Relaxed crystal structures

Rb3Na2H5 (Immm), relaxed in r2SCAN:
{"group": "Immm", "cell": {"a": 3.686, "b": 4.89, "c": 22.294}, "sites": [["Rb", "2a", 0, 0, 0], ["Rb", "4j", 0.5, 0, 0.3837], ["Na", "4j", 0.5, 0, 0.2161], ["H", "2c", 0.5, 0.5, 0], ["H", "4i", 0, 0, 0.2766], ["H", "4j", 0.5, 0, 0.1142]]}

NaGeH3 (R3m), relaxed in r2SCAN:
{"group": "R3m", "cell": {"a": 6.571, "c": 6.033}, "sites": [["Ge", "3a", 0, 0, 0], ["Na", "3a", 0, 0, 0.5019], ["H", "9b", -0.1159, 0.1159, -0.1478]]}

NaGaH4 (I-4), relaxed in r2SCAN:
{"group": "I-4", "cell": {"a": 5.907, "c": 4.75}, "sites": [["Ga", "2a", 0, 0, 0], ["Na", "2c", 0, 0.5, 0.25], ["H", "8g", 0.1614, 0.1494, 0.1907]]}

NaGaH4 (P3121), relaxed in r2SCAN:
{"group": "P3_121", "cell": {"a": 4.724, "c": 11.951}, "sites": [["Na", "3a", 0.4134, 0, "1/3"], ["Ga", "3b", 0.2574, 0, "5/6"], ["H", "6c", 0.5424, 0.5656, 0.3913], ["H", "6c", 0.2198, 0.3152, 0.829]]}

NaGaH4 (P6222), relaxed in r2SCAN:
{"group": "P6_222", "cell": {"a": 6.991, "c": 6.387}, "sites": [["Na", "3c", 0.5, 0, 0], ["Ga", "3d", 0.5, 0, 0.5], ["H", "12k", 0.4414, 0.1446, 0.3519]]}

NaGaH4 (Cmcm), relaxed in r2SCAN:
{"group": "Cmcm", "cell": {"a": 5.389, "b": 8.155, "c": 7.454}, "sites": [["Na", "4a", 0, 0, 0], ["Ga", "4c", 0, 0.3755, 0.25], ["H", "8f", 0, 0.2719, 0.0722], ["H", "8g", 0.2394, 0.49, 0.25]]}

RbNaSi2H6 (R-3), relaxed in r2SCAN:
{"group": "R-3", "cell": {"a": 6.565, "c": 13.369}, "sites": [["Na", "3a", 0, 0, 0], ["Rb", "3b", 0, 0, 0.5], ["Si", "6c", 0, 0, 0.2226], ["H", "18f", 0.2, 0.1964, 0.2823]]}

RbNaSi2H6 (Cm), relaxed in r2SCAN:
{"group": "Cm", "cell": {"a": 8.972, "b": 5.261, "c": 7.473, "beta": 110.72}, "sites": [["Rb", "2a", 0, 0, 0], ["Na", "2a", 0.4783, 0, 0.4644], ["Si", "2a", 0.2585, 0, 0.6959], ["Si", "2a", 0.7455, 0, 0.3121], ["H", "2a", 0.3772, 0, 0.9034], ["H", "2a", 0.8999, 0, 0.4843], ["H", "4b", 0.1596, 0.2158, 0.7355], ["H", "4b", 0.298, 0.2861, 0.2063]]}

KNaGe2H6 (Cm), relaxed in r2SCAN:
{"group": "Cm", "cell": {"a": 8.659, "b": 5.1, "c": 7.741, "beta": 109.87}, "sites": [["K", "2a", 0, 0, 0], ["Na", "2a", 0.4837, 0, 0.4707], ["Ge", "2a", 0.2635, 0, 0.7015], ["Ge", "2a", 0.7404, 0, 0.2959], ["H", "2a", 0.3899, 0, 0.9082], ["H", "2a", 0.9137, 0, 0.4544], ["H", "4b", 0.1574, 0.2268, 0.7478], ["H", "4b", 0.2947, 0.2739, 0.1857]]}

NaSiH3 (Cm), relaxed in r2SCAN:
{"group": "Cm", "cell": {"a": 9.27, "b": 5.125, "c": 6.132, "beta": 87.61}, "sites": [["Na", "2a", 0, 0, 0], ["Na", "2a", 0.6518, 0, 0.6389], ["Si", "2a", 0.3101, 0, 0.7947], ["Si", "2a", 0.6767, 0, 0.1478], ["H", "2a", 0.3698, 0, 1.0223], ["H", "2a", 0.809, 0, 0.2898], ["H", "4b", -0.0915, 0.2792, 0.7037], ["H", "4b", 0.1002, 0.2807, 0.2761]]}
